Relaxed structures from a DFT study of the fcc Rh(001) / 6.9 N atoms per nm² / fcc Rh(001) junction

They can include metastable forms and reference structures, such as a clean host or a free molecule. Learned potentials proposed many of the starting structures, and made any amorphous part.

The stack (N4Rh80), relaxed in r2SCAN under constraints:
84
Lattice="7.6016 0 0 0 7.6016 0 0 0 31" pbc="T T F"
Rh 1.9 0 6.5
Rh 5.701 0 6.5
Rh 0 1.9 6.5
Rh 3.801 1.9 6.5
Rh 1.9 3.801 6.5
Rh 5.701 3.801 6.5
Rh 0 5.701 6.5
Rh 3.801 5.701 6.5
Rh 0 0 8.4
Rh 3.801 0 8.4
Rh 1.9 1.9 8.4
Rh 5.701 1.9 8.4
Rh 0 3.801 8.4
Rh 3.801 3.801 8.4
Rh 1.9 5.701 8.4
Rh 5.701 5.701 8.4
Rh 3.786 1.905 10.293
Rh 7.587 1.905 10.293
Rh 1.886 3.796 10.293
Rh 5.687 3.796 10.293
Rh 0.015 5.706 10.293
Rh 3.815 5.706 10.293
Rh 1.915 7.596 10.292
Rh 5.716 7.596 10.292
Rh 1.896 1.903 12.194
Rh 5.697 1.903 12.194
Rh 3.796 3.798 12.195
Rh 7.597 3.798 12.195
Rh 1.905 5.704 12.194
Rh 5.706 5.704 12.194
Rh 0.004 7.599 12.195
Rh 3.805 7.599 12.195
Rh 3.73 1.963 14.133
Rh 7.531 1.963 14.133
Rh 1.83 3.74 14.134
Rh 5.63 3.74 14.134
Rh 0.07 5.764 14.134
Rh 3.871 5.764 14.134
Rh 1.971 7.54 14.134
Rh 5.772 7.54 14.134
N 0.953 0.954 15.351
N 4.754 0.954 15.351
N 2.845 4.757 15.351
N 6.646 4.757 15.351
Rh 1.968 1.972 16.569
Rh 5.769 1.972 16.569
Rh 0.068 3.749 16.569
Rh 3.869 3.749 16.569
Rh 1.827 5.773 16.569
Rh 5.628 5.773 16.569
Rh 3.728 7.549 16.569
Rh 7.528 7.549 16.569
Rh 1.893 0.008 18.508
Rh 5.694 0.008 18.508
Rh 0.002 1.914 18.508
Rh 3.802 1.914 18.508
Rh 1.902 3.809 18.508
Rh 5.703 3.809 18.508
Rh 3.794 5.715 18.508
Rh 7.594 5.715 18.508
Rh 3.783 0.006 20.41
Rh 7.584 0.006 20.41
Rh 1.912 1.916 20.41
Rh 5.713 1.916 20.41
Rh 0.012 3.807 20.41
Rh 3.813 3.807 20.41
Rh 1.883 5.717 20.41
Rh 5.684 5.717 20.41
Rh 1.898 0.011 22.302
Rh 5.698 0.011 22.302
Rh 3.798 1.911 22.302
Rh 7.599 1.911 22.302
Rh 1.898 3.812 22.302
Rh 5.698 3.812 22.302
Rh 3.798 5.712 22.302
Rh 7.599 5.712 22.302
Rh 3.798 0.011 24.202
Rh 7.599 0.011 24.202
Rh 1.898 1.911 24.202
Rh 5.698 1.911 24.202
Rh 3.798 3.812 24.202
Rh 7.599 3.812 24.202
Rh 1.898 5.712 24.202
Rh 5.698 5.712 24.202

The stack (N4Rh80), relaxed in r2SCAN under constraints:
84
Lattice="7.6016 0 0 0 7.6016 0 0 0 31" pbc="T T F"
Rh 1.9 0 6.5
Rh 5.701 0 6.5
Rh 0 1.9 6.5
Rh 3.801 1.9 6.5
Rh 1.9 3.801 6.5
Rh 5.701 3.801 6.5
Rh 0 5.701 6.5
Rh 3.801 5.701 6.5
Rh 0 0 8.4
Rh 3.801 0 8.4
Rh 1.9 1.9 8.4
Rh 5.701 1.9 8.4
Rh 0 3.801 8.4
Rh 3.801 3.801 8.4
Rh 1.9 5.701 8.4
Rh 5.701 5.701 8.4
Rh 1.906 0.005 10.294
Rh 5.707 0.005 10.294
Rh 3.795 1.895 10.294
Rh 7.596 1.895 10.294
Rh 1.906 3.806 10.294
Rh 5.707 3.806 10.294
Rh 3.795 5.695 10.294
Rh 7.596 5.696 10.294
Rh 3.798 0.004 12.19
Rh 7.599 0.004 12.19
Rh 1.903 1.897 12.191
Rh 5.704 1.897 12.191
Rh 3.798 3.804 12.19
Rh 7.599 3.804 12.19
Rh 1.903 5.698 12.191
Rh 5.704 5.698 12.191
Rh 1.953 0.056 14.132
Rh 5.753 0.056 14.132
Rh 3.747 1.85 14.129
Rh 7.547 1.849 14.13
Rh 1.953 3.857 14.132
Rh 5.753 3.857 14.132
Rh 3.747 5.65 14.129
Rh 7.547 5.65 14.129
N 0.936 2.865 15.365
N 4.737 2.864 15.365
N 0.937 6.665 15.365
N 4.737 6.665 15.365
Rh 3.723 0.059 16.598
Rh 7.524 0.059 16.598
Rh 1.929 1.852 16.602
Rh 5.73 1.852 16.602
Rh 3.723 3.86 16.598
Rh 7.524 3.86 16.598
Rh 1.929 5.653 16.602
Rh 5.73 5.653 16.602
Rh 1.878 0.007 18.54
Rh 5.679 0.007 18.54
Rh 3.773 1.9 18.54
Rh 7.574 1.9 18.54
Rh 1.878 3.807 18.54
Rh 5.679 3.807 18.54
Rh 3.773 5.701 18.54
Rh 7.574 5.701 18.54
Rh 3.77 0.008 20.437
Rh 7.571 0.008 20.437
Rh 1.881 1.898 20.437
Rh 5.682 1.898 20.437
Rh 3.77 3.809 20.437
Rh 7.571 3.809 20.437
Rh 1.881 5.698 20.437
Rh 5.682 5.698 20.437
Rh 1.875 0.003 22.33
Rh 5.676 0.003 22.33
Rh 3.776 1.903 22.33
Rh 7.577 1.903 22.33
Rh 1.875 3.804 22.33
Rh 5.676 3.804 22.33
Rh 3.776 5.704 22.33
Rh 7.577 5.704 22.33
Rh 3.776 0.003 24.231
Rh 7.577 0.003 24.231
Rh 1.875 1.903 24.231
Rh 5.676 1.903 24.231
Rh 3.776 3.804 24.231
Rh 7.577 3.804 24.231
Rh 1.875 5.704 24.231
Rh 5.676 5.704 24.231

The stack (N4Rh80), relaxed in r2SCAN under constraints:
84
Lattice="7.6016 0 0 0 7.6016 0 0 0 31" pbc="T T F"
Rh 1.9 0 6.5
Rh 5.701 0 6.5
Rh 0 1.9 6.5
Rh 3.801 1.9 6.5
Rh 1.9 3.801 6.5
Rh 5.701 3.801 6.5
Rh 0 5.701 6.5
Rh 3.801 5.701 6.5
Rh 0 0 8.4
Rh 3.801 0 8.4
Rh 1.9 1.9 8.4
Rh 5.701 1.9 8.4
Rh 0 3.801 8.4
Rh 3.801 3.801 8.4
Rh 1.9 5.701 8.4
Rh 5.701 5.701 8.4
Rh 0.009 1.903 10.277
Rh 3.806 1.906 10.3
Rh 1.911 3.794 10.293
Rh 5.712 3.801 10.301
Rh 3.79 5.708 10.293
Rh 7.591 5.701 10.301
Rh 1.895 7.596 10.3
Rh 5.692 7.599 10.277
Rh 3.82 0.002 12.199
Rh 7.578 0.013 12.202
Rh 1.881 1.898 12.199
Rh 5.725 1.888 12.202
Rh 0.005 3.777 12.199
Rh 3.801 3.802 12.189
Rh 1.9 5.7 12.189
Rh 5.697 5.725 12.199
Rh 3.874 1.962 14.081
Rh 1.962 3.722 14.129
Rh 5.774 3.746 14.092
Rh 3.739 5.78 14.129
Rh 7.528 5.756 14.091
Rh 1.827 7.541 14.08
Rh 5.709 0.004 14.185
Rh 7.593 1.896 14.185
N 2.852 0.949 15.296
N 4.755 4.743 15.328
N 0.946 4.758 15.328
Rh 5.601 1.984 16.147
Rh 0.102 7.515 16.147
Rh 1.839 1.961 16.519
Rh 3.724 3.742 16.547
Rh 7.509 3.708 16.489
Rh 1.979 5.757 16.548
Rh 5.796 5.79 16.489
Rh 3.865 7.537 16.519
N 6.652 0.949 17.305
Rh 3.798 1.907 18.456
Rh 0.058 1.964 18.536
Rh 1.906 3.804 18.481
Rh 5.692 3.804 18.454
Rh 0.012 5.694 18.454
Rh 3.798 5.694 18.481
Rh 5.645 7.534 18.536
Rh 1.906 7.59 18.456
Rh 1.915 1.9 20.398
Rh 5.678 1.915 20.404
Rh 3.795 3.789 20.381
Rh 7.59 3.816 20.397
Rh 1.909 5.709 20.381
Rh 5.716 5.682 20.397
Rh 0.026 7.582 20.404
Rh 3.788 7.598 20.398
Rh 0.001 1.898 22.282
Rh 3.802 1.898 22.282
Rh 1.902 3.799 22.282
Rh 5.702 3.799 22.282
Rh 0.001 5.699 22.282
Rh 3.802 5.699 22.282
Rh 1.902 7.6 22.282
Rh 5.702 7.6 22.282
Rh 1.902 1.898 24.183
Rh 5.702 1.898 24.183
Rh 0.001 3.799 24.183
Rh 3.802 3.799 24.183
Rh 1.902 5.699 24.183
Rh 5.702 5.699 24.183
Rh 0.001 7.6 24.183
Rh 3.802 7.6 24.183

The stack (N4Rh80), relaxed in r2SCAN under constraints:
84
Lattice="7.6016 0 0 0 7.6016 0 0 0 31" pbc="T T F"
Rh 1.9 0 6.5
Rh 5.701 0 6.5
Rh 0 1.9 6.5
Rh 3.801 1.9 6.5
Rh 1.9 3.801 6.5
Rh 5.701 3.801 6.5
Rh 0 5.701 6.5
Rh 3.801 5.701 6.5
Rh 0 0 8.4
Rh 3.801 0 8.4
Rh 1.9 1.9 8.4
Rh 5.701 1.9 8.4
Rh 0 3.801 8.4
Rh 3.801 3.801 8.4
Rh 1.9 5.701 8.4
Rh 5.701 5.701 8.4
Rh 1.897 0.003 10.297
Rh 3.805 1.897 10.293
Rh 7.598 1.912 10.298
Rh 1.898 3.805 10.286
Rh 5.7 3.792 10.304
Rh 3.809 5.696 10.285
Rh 7.6 5.703 10.299
Rh 5.699 7.592 10.293
Rh 3.793 3.802 12.146
Rh 7.588 0.003 12.198
Rh 1.898 1.914 12.19
Rh 5.696 1.883 12.199
Rh 0.01 3.802 12.2
Rh 1.905 5.694 12.19
Rh 5.694 5.716 12.195
Rh 3.817 7.596 12.196
Rh 1.919 0.005 13.99
Rh 0.07 1.972 14.139
Rh 5.657 3.742 14.122
Rh 0.064 5.764 14.109
Rh 5.6 7.528 14.148
Rh 3.768 1.888 14.214
Rh 1.837 3.816 14.241
Rh 3.773 5.705 14.262
N 3.705 3.793 14.807
N 6.593 0.997 15.331
N 6.646 4.797 15.362
N 1.934 7.594 15.886
Rh 1.866 1.905 16.432
Rh 3.802 0.016 16.453
Rh 0.039 3.728 16.545
Rh 1.87 5.69 16.479
Rh 5.574 1.964 16.584
Rh 5.568 5.773 16.555
Rh 7.583 7.543 16.57
Rh 3.719 3.807 16.704
Rh 1.846 0.002 18.547
Rh 5.629 0.003 18.493
Rh 3.734 1.894 18.503
Rh 7.546 1.916 18.498
Rh 1.822 3.797 18.498
Rh 5.652 3.805 18.496
Rh 3.74 5.716 18.503
Rh 7.544 5.685 18.494
Rh 3.741 0.005 20.407
Rh 1.83 1.897 20.408
Rh 5.64 1.904 20.394
Rh 3.742 3.805 20.396
Rh 7.541 3.792 20.4
Rh 1.834 5.699 20.4
Rh 5.642 5.714 20.395
Rh 7.54 7.594 20.389
Rh 1.838 0.001 22.292
Rh 5.639 0.001 22.292
Rh 3.738 1.901 22.292
Rh 7.539 1.901 22.292
Rh 1.838 3.802 22.292
Rh 5.639 3.802 22.292
Rh 3.738 5.702 22.292
Rh 7.539 5.702 22.292
Rh 3.738 0.001 24.193
Rh 7.539 0.001 24.193
Rh 1.838 1.901 24.193
Rh 5.639 1.901 24.193
Rh 3.738 3.802 24.193
Rh 7.539 3.802 24.193
Rh 1.838 5.702 24.193
Rh 5.639 5.702 24.193

The stack (N4Rh80), relaxed in r2SCAN under constraints:
84
Lattice="7.6016 0 0 0 7.6016 0 0 0 31" pbc="T T F"
Rh 1.9 0 6.5
Rh 5.701 0 6.5
Rh 0 1.9 6.5
Rh 3.801 1.9 6.5
Rh 1.9 3.801 6.5
Rh 5.701 3.801 6.5
Rh 0 5.701 6.5
Rh 3.801 5.701 6.5
Rh 0 0 8.4
Rh 3.801 0 8.4
Rh 1.9 1.9 8.4
Rh 5.701 1.9 8.4
Rh 0 3.801 8.4
Rh 3.801 3.801 8.4
Rh 1.9 5.701 8.4
Rh 5.701 5.701 8.4
Rh 1.911 0.002 10.277
Rh 5.708 0.004 10.3
Rh 0.012 1.899 10.298
Rh 3.81 1.893 10.293
Rh 1.888 3.804 10.297
Rh 5.691 3.808 10.292
Rh 3.793 5.698 10.298
Rh 7.591 5.699 10.277
Rh 3.791 0 12.206
Rh 1.905 1.882 12.196
Rh 5.707 1.899 12.19
Rh 3.798 3.794 12.182
Rh 7.59 3.815 12.197
Rh 1.871 5.718 12.193
Rh 5.714 5.703 12.201
Rh 0.023 7.594 12.197
Rh 5.794 0.06 14.105
Rh 0.086 1.823 14.12
Rh 3.868 1.817 14.116
Rh 1.812 3.863 14.074
Rh 5.639 3.872 14.12
Rh 3.735 5.637 14.066
Rh 1.89 0.005 14.194
Rh 7.593 5.722 14.193
N 2.826 2.849 15.296
N 6.647 2.831 15.323
N 4.769 6.624 15.293
Rh 1.911 5.725 16.014
Rh 0.002 7.574 16.265
Rh 0.127 3.871 16.437
Rh 3.749 0.06 16.478
Rh 1.82 1.781 16.47
Rh 5.661 1.8 16.545
Rh 3.902 3.831 16.479
Rh 5.813 5.62 16.485
N 1.928 5.654 17.921
Rh 0.022 1.848 18.429
Rh 1.93 3.727 18.447
Rh 3.861 5.667 18.436
Rh 7.601 5.683 18.442
Rh 1.899 7.597 18.432
Rh 5.739 7.565 18.43
Rh 3.816 1.863 18.459
Rh 5.737 3.773 18.45
Rh 1.915 1.861 20.381
Rh 5.718 1.857 20.354
Rh 0.019 3.745 20.382
Rh 3.85 3.755 20.387
Rh 5.73 5.659 20.38
Rh 0.001 7.582 20.387
Rh 3.837 7.581 20.377
Rh 1.932 5.662 20.451
Rh 0.025 1.862 22.264
Rh 3.826 1.862 22.264
Rh 1.925 3.762 22.264
Rh 5.726 3.762 22.264
Rh 0.025 5.663 22.264
Rh 3.826 5.663 22.264
Rh 1.925 7.563 22.264
Rh 5.726 7.563 22.264
Rh 1.925 1.862 24.164
Rh 5.726 1.862 24.164
Rh 0.025 3.762 24.164
Rh 3.826 3.762 24.164
Rh 1.925 5.663 24.164
Rh 5.726 5.663 24.164
Rh 0.025 7.563 24.164
Rh 3.826 7.563 24.164

The stack (N4Rh80), relaxed in r2SCAN under constraints:
84
Lattice="7.6016 0 0 0 7.6016 0 0 0 31" pbc="T T F"
Rh 1.9 0 6.5
Rh 5.701 0 6.5
Rh 0 1.9 6.5
Rh 3.801 1.9 6.5
Rh 1.9 3.801 6.5
Rh 5.701 3.801 6.5
Rh 0 5.701 6.5
Rh 3.801 5.701 6.5
Rh 0 0 8.4
Rh 3.801 0 8.4
Rh 1.9 1.9 8.4
Rh 5.701 1.9 8.4
Rh 0 3.801 8.4
Rh 3.801 3.801 8.4
Rh 1.9 5.701 8.4
Rh 5.701 5.701 8.4
Rh 0.012 1.904 10.281
Rh 3.807 1.905 10.304
Rh 1.909 3.794 10.292
Rh 5.713 3.801 10.299
Rh 3.79 5.709 10.294
Rh 7.589 5.7 10.3
Rh 1.896 7.596 10.297
Rh 5.689 7.6 10.284
Rh 7.586 0.007 12.129
Rh 3.813 0.005 12.211
Rh 1.902 1.918 12.192
Rh 5.712 1.905 12.196
Rh 3.805 3.797 12.2
Rh 7.601 3.786 12.206
Rh 1.914 5.684 12.176
Rh 5.68 5.705 12.192
Rh 3.875 1.961 14.13
Rh 1.956 3.732 14.132
Rh 5.772 3.73 14.147
Rh 7.519 5.746 14.11
Rh 3.741 5.776 14.131
Rh 1.839 7.556 14.104
Rh 5.647 0.037 14.257
Rh 7.595 1.941 14.265
N 7.515 0.077 14.836
N 2.828 0.998 15.363
N 0.952 4.744 15.361
N 4.757 4.764 15.354
Rh 5.671 1.925 16.456
Rh 3.705 3.754 16.542
Rh 7.48 3.76 16.548
Rh 1.789 1.997 16.569
Rh 1.938 5.802 16.559
Rh 5.737 5.795 16.591
Rh 3.849 7.578 16.562
Rh 7.568 0.045 16.722
Rh 1.884 0.036 18.507
Rh 5.657 0.054 18.51
Rh 3.782 1.937 18.472
Rh 7.542 1.959 18.51
Rh 1.868 3.838 18.498
Rh 5.661 3.817 18.48
Rh 3.775 5.734 18.501
Rh 7.573 5.721 18.509
Rh 3.774 0.031 20.401
Rh 7.58 0.034 20.409
Rh 1.864 1.945 20.393
Rh 5.654 1.945 20.415
Rh 3.757 3.829 20.398
Rh 7.556 3.839 20.403
Rh 1.882 5.738 20.405
Rh 5.675 5.736 20.4
Rh 1.867 0.037 22.295
Rh 5.668 0.037 22.295
Rh 3.768 1.937 22.295
Rh 7.568 1.937 22.295
Rh 1.867 3.838 22.295
Rh 5.668 3.838 22.295
Rh 3.768 5.738 22.295
Rh 7.568 5.738 22.295
Rh 3.768 0.037 24.195
Rh 7.568 0.037 24.195
Rh 1.867 1.937 24.195
Rh 5.668 1.937 24.195
Rh 3.768 3.838 24.195
Rh 7.568 3.838 24.195
Rh 1.867 5.738 24.195
Rh 5.668 5.738 24.195

The stack (N4Rh80), relaxed in r2SCAN under constraints:
84
Lattice="7.6016 0 0 0 7.6016 0 0 0 31" pbc="T T F"
Rh 1.9 0 6.5
Rh 5.701 0 6.5
Rh 0 1.9 6.5
Rh 3.801 1.9 6.5
Rh 1.9 3.801 6.5
Rh 5.701 3.801 6.5
Rh 0 5.701 6.5
Rh 3.801 5.701 6.5
Rh 0 0 8.4
Rh 3.801 0 8.4
Rh 1.9 1.9 8.4
Rh 5.701 1.9 8.4
Rh 0 3.801 8.4
Rh 3.801 3.801 8.4
Rh 1.9 5.701 8.4
Rh 5.701 5.701 8.4
Rh 1.9 0 10.306
Rh 5.701 0 10.291
Rh 0.008 1.9 10.295
Rh 3.792 1.9 10.295
Rh 1.9 3.801 10.306
Rh 5.701 3.801 10.291
Rh 0.008 5.701 10.295
Rh 3.792 5.701 10.295
Rh 3.815 0 12.192
Rh 7.587 0 12.192
Rh 1.9 1.9 12.175
Rh 5.701 1.9 12.19
Rh 3.815 3.801 12.192
Rh 7.587 3.801 12.192
Rh 1.9 5.701 12.175
Rh 5.701 5.701 12.19
Rh 5.701 0 14.011
Rh 5.701 3.801 14.011
Rh 1.9 0 14.214
Rh 3.829 1.9 14.201
Rh 7.573 1.9 14.201
Rh 1.9 3.801 14.214
Rh 3.829 5.701 14.201
Rh 7.573 5.701 14.201
N 1.9 1.9 14.777
N 1.9 5.701 14.777
N 5.699 3.799 15.906
N 5.699 7.599 15.906
Rh 5.699 1.898 16.469
Rh 0.027 3.799 16.482
Rh 3.77 3.799 16.482
Rh 5.699 5.699 16.469
Rh 0.027 7.599 16.482
Rh 3.77 7.599 16.482
Rh 1.898 1.898 16.672
Rh 1.898 5.699 16.672
Rh 0.012 1.898 18.491
Rh 3.784 1.898 18.491
Rh 1.898 3.799 18.493
Rh 5.699 3.798 18.508
Rh 0.012 5.699 18.491
Rh 3.784 5.699 18.491
Rh 1.898 7.599 18.493
Rh 5.699 7.599 18.508
Rh 1.898 1.898 20.392
Rh 5.699 1.898 20.377
Rh 3.807 3.799 20.387
Rh 7.591 3.799 20.388
Rh 1.898 5.699 20.392
Rh 5.699 5.699 20.377
Rh 3.807 7.599 20.387
Rh 7.591 7.599 20.388
Rh 3.799 1.898 22.282
Rh 7.599 1.898 22.282
Rh 1.898 3.798 22.282
Rh 5.699 3.798 22.282
Rh 3.799 5.699 22.282
Rh 7.599 5.699 22.282
Rh 1.898 7.599 22.282
Rh 5.699 7.599 22.282
Rh 1.898 1.898 24.183
Rh 5.699 1.898 24.183
Rh 3.799 3.798 24.183
Rh 7.599 3.798 24.183
Rh 1.898 5.699 24.183
Rh 5.699 5.699 24.183
Rh 3.799 7.599 24.183
Rh 7.599 7.599 24.183

The stack (N4Rh80), relaxed in r2SCAN under constraints:
84
Lattice="7.6016 0 0 0 7.6016 0 0 0 31" pbc="T T F"
Rh 1.9 0 6.5
Rh 5.701 0 6.5
Rh 0 1.9 6.5
Rh 3.801 1.9 6.5
Rh 1.9 3.801 6.5
Rh 5.701 3.801 6.5
Rh 0 5.701 6.5
Rh 3.801 5.701 6.5
Rh 0 0 8.4
Rh 3.801 0 8.4
Rh 1.9 1.9 8.4
Rh 5.701 1.9 8.4
Rh 0 3.801 8.4
Rh 3.801 3.801 8.4
Rh 1.9 5.701 8.4
Rh 5.701 5.701 8.4
Rh 1.893 -0.001 10.295
Rh 5.696 0.007 10.297
Rh 3.807 1.898 10.3
Rh 7.6 1.901 10.3
Rh 1.909 3.797 10.293
Rh 5.706 3.798 10.293
Rh 3.796 5.697 10.293
Rh 7.601 5.706 10.287
Rh 1.897 5.701 12.146
Rh 3.793 0.005 12.195
Rh 1.911 1.895 12.196
Rh 5.703 1.905 12.203
Rh 0.002 3.801 12.182
Rh 3.81 3.794 12.199
Rh 5.697 5.703 12.178
Rh 7.599 7.6 12.199
Rh 0.104 1.965 14.091
Rh 5.764 3.883 14.087
Rh 5.617 7.52 14.089
Rh 3.712 1.826 14.156
Rh 1.921 3.777 14.183
Rh 3.793 5.707 14.176
Rh 7.59 5.704 14.168
Rh 1.896 0.026 14.263
N 1.886 5.701 14.751
N 6.683 0.917 15.27
N 4.756 2.881 15.321
Rh 0.091 3.684 16.17
Rh 5.573 5.792 16.166
Rh 1.903 1.855 16.396
Rh 3.75 7.6 16.391
Rh 3.692 3.842 16.54
Rh 0.065 7.526 16.535
Rh 5.699 1.842 16.631
Rh 1.889 5.68 16.65
N 6.603 4.716 17.302
Rh 3.729 1.842 18.441
Rh 1.865 3.738 18.449
Rh 3.785 5.696 18.447
Rh 1.902 0.006 18.451
Rh 0.016 1.873 18.456
Rh 5.596 3.715 18.546
Rh 0.025 5.729 18.536
Rh 5.648 7.539 18.452
Rh 5.671 1.846 20.376
Rh 1.867 1.871 20.392
Rh 7.577 3.744 20.403
Rh 3.747 3.77 20.39
Rh 1.889 5.671 20.388
Rh 5.657 5.68 20.41
Rh 3.784 7.576 20.386
Rh 7.575 7.586 20.385
Rh 3.771 1.868 22.278
Rh 7.572 1.868 22.278
Rh 1.87 3.768 22.278
Rh 5.671 3.768 22.278
Rh 3.771 5.669 22.278
Rh 7.572 5.669 22.278
Rh 1.87 7.569 22.278
Rh 5.671 7.569 22.278
Rh 1.87 1.868 24.179
Rh 5.671 1.868 24.179
Rh 3.771 3.768 24.179
Rh 7.572 3.768 24.179
Rh 1.87 5.669 24.179
Rh 5.671 5.669 24.179
Rh 3.771 7.569 24.179
Rh 7.572 7.569 24.179

The stack (N4Rh80), relaxed in r2SCAN under constraints:
84
Lattice="7.6016 0 0 0 7.6016 0 0 0 31" pbc="T T F"
Rh 1.9 0 6.5
Rh 5.701 0 6.5
Rh 0 1.9 6.5
Rh 3.801 1.9 6.5
Rh 1.9 3.801 6.5
Rh 5.701 3.801 6.5
Rh 0 5.701 6.5
Rh 3.801 5.701 6.5
Rh 0 0 8.4
Rh 3.801 0 8.4
Rh 1.9 1.9 8.4
Rh 5.701 1.9 8.4
Rh 0 3.801 8.4
Rh 3.801 3.801 8.4
Rh 1.9 5.701 8.4
Rh 5.701 5.701 8.4
Rh 1.901 0 10.277
Rh 5.701 0.006 10.301
Rh 3.791 1.891 10.295
Rh 7.595 1.9 10.302
Rh 1.907 3.801 10.302
Rh 5.711 3.81 10.295
Rh 0 5.701 10.277
Rh 3.801 5.695 10.301
Rh 3.771 0.005 12.195
Rh 1.905 1.87 12.195
Rh 5.693 1.908 12.188
Rh 3.809 3.793 12.188
Rh 7.597 3.831 12.194
Rh 1.883 5.719 12.203
Rh 5.732 5.696 12.195
Rh 0.018 7.584 12.203
Rh 5.746 0.052 14.069
Rh 7.55 1.855 14.068
Rh 1.952 3.847 14.069
Rh 3.756 5.65 14.069
Rh 3.718 1.818 14.158
Rh 5.785 3.884 14.158
Rh 0.004 5.706 14.191
Rh 1.896 7.598 14.193
N 0.949 2.852 15.315
N 4.75 2.852 15.341
N 4.75 6.653 15.316
Rh 7.531 0.068 16.132
Rh 1.966 5.632 16.132
Rh 5.775 1.823 16.537
Rh 3.722 3.876 16.537
Rh 3.751 0.053 16.558
Rh 1.949 1.854 16.559
Rh 7.547 3.846 16.558
Rh 5.743 5.648 16.559
N 0.947 6.65 17.341
Rh 5.702 0.008 18.494
Rh 3.808 1.911 18.504
Rh 7.589 1.894 18.493
Rh 1.905 3.806 18.493
Rh 5.686 3.789 18.504
Rh 3.792 5.691 18.493
Rh 1.961 0.063 18.562
Rh 7.533 5.636 18.562
Rh 3.814 0.004 20.428
Rh 7.581 0.016 20.437
Rh 1.902 1.918 20.427
Rh 5.707 1.889 20.412
Rh 3.787 3.81 20.411
Rh 7.593 3.782 20.427
Rh 1.914 5.683 20.437
Rh 5.68 5.695 20.428
Rh 3.797 1.899 22.312
Rh 7.598 1.899 22.312
Rh 1.897 3.8 22.312
Rh 5.697 3.8 22.312
Rh 3.797 5.7 22.312
Rh 7.598 5.7 22.312
Rh 1.897 7.601 22.312
Rh 5.697 7.601 22.312
Rh 1.897 1.899 24.213
Rh 5.697 1.899 24.213
Rh 3.797 3.8 24.213
Rh 7.598 3.8 24.213
Rh 1.897 5.7 24.213
Rh 5.697 5.7 24.213
Rh 3.797 7.601 24.213
Rh 7.598 7.601 24.213

The stack (N4Rh80), relaxed in r2SCAN under constraints:
84
Lattice="7.6016 0 0 0 7.6016 0 0 0 31" pbc="T T F"
Rh 1.9 0 6.5
Rh 5.701 0 6.5
Rh 0 1.9 6.5
Rh 3.801 1.9 6.5
Rh 1.9 3.801 6.5
Rh 5.701 3.801 6.5
Rh 0 5.701 6.5
Rh 3.801 5.701 6.5
Rh 0 0 8.4
Rh 3.801 0 8.4
Rh 1.9 1.9 8.4
Rh 5.701 1.9 8.4
Rh 0 3.801 8.4
Rh 3.801 3.801 8.4
Rh 1.9 5.701 8.4
Rh 5.701 5.701 8.4
Rh 1.895 0 10.291
Rh 0.027 1.889 10.283
Rh 3.795 1.911 10.274
Rh 1.892 3.799 10.297
Rh 5.691 3.824 10.278
Rh 3.788 5.684 10.289
Rh 7.592 5.7 10.303
Rh 5.721 7.596 10.287
Rh 5.778 2.01 12.131
Rh 0.016 0.003 12.218
Rh 1.903 1.927 12.235
Rh 0.026 3.812 12.235
Rh 3.756 3.809 12.24
Rh 1.878 5.674 12.225
Rh 5.703 5.683 12.196
Rh 3.73 7.536 12.158
N 4.671 1.082 13.322
Rh 7.541 5.638 14.117
Rh 1.987 0.108 14.198
Rh 0.097 1.866 14.17
Rh 5.6 3.904 14.155
Rh 3.681 5.624 14.167
Rh 1.854 3.844 14.33
Rh 5.808 7.591 14.358
Rh 3.666 2.071 14.554
N 6.633 2.874 15.34
N 0.876 6.718 15.344
N 4.594 6.627 15.451
Rh 1.826 2.019 16.469
Rh 0.026 3.942 16.539
Rh 3.716 3.883 16.466
Rh 1.921 5.719 16.549
Rh 3.643 0.177 16.581
Rh 7.494 0.164 16.564
Rh 5.577 1.946 16.598
Rh 5.714 5.673 16.602
Rh 1.834 0.116 18.474
Rh 5.635 0.091 18.483
Rh 3.71 2.014 18.471
Rh 7.549 1.996 18.471
Rh 1.86 3.888 18.462
Rh 5.626 3.885 18.477
Rh 3.741 5.785 18.48
Rh 7.555 5.791 18.483
Rh 3.73 0.1 20.375
Rh 7.533 0.101 20.378
Rh 1.825 1.996 20.391
Rh 5.633 1.991 20.374
Rh 3.746 3.9 20.394
Rh 7.549 3.901 20.373
Rh 1.853 5.796 20.375
Rh 5.65 5.79 20.377
Rh 1.839 0.095 22.271
Rh 5.64 0.095 22.271
Rh 3.739 1.996 22.271
Rh 7.54 1.996 22.271
Rh 1.839 3.896 22.271
Rh 5.64 3.896 22.271
Rh 3.739 5.797 22.271
Rh 7.54 5.797 22.271
Rh 3.739 0.095 24.172
Rh 7.54 0.095 24.172
Rh 1.839 1.996 24.172
Rh 5.64 1.996 24.172
Rh 3.739 3.896 24.172
Rh 7.54 3.896 24.172
Rh 1.839 5.797 24.172
Rh 5.64 5.797 24.172
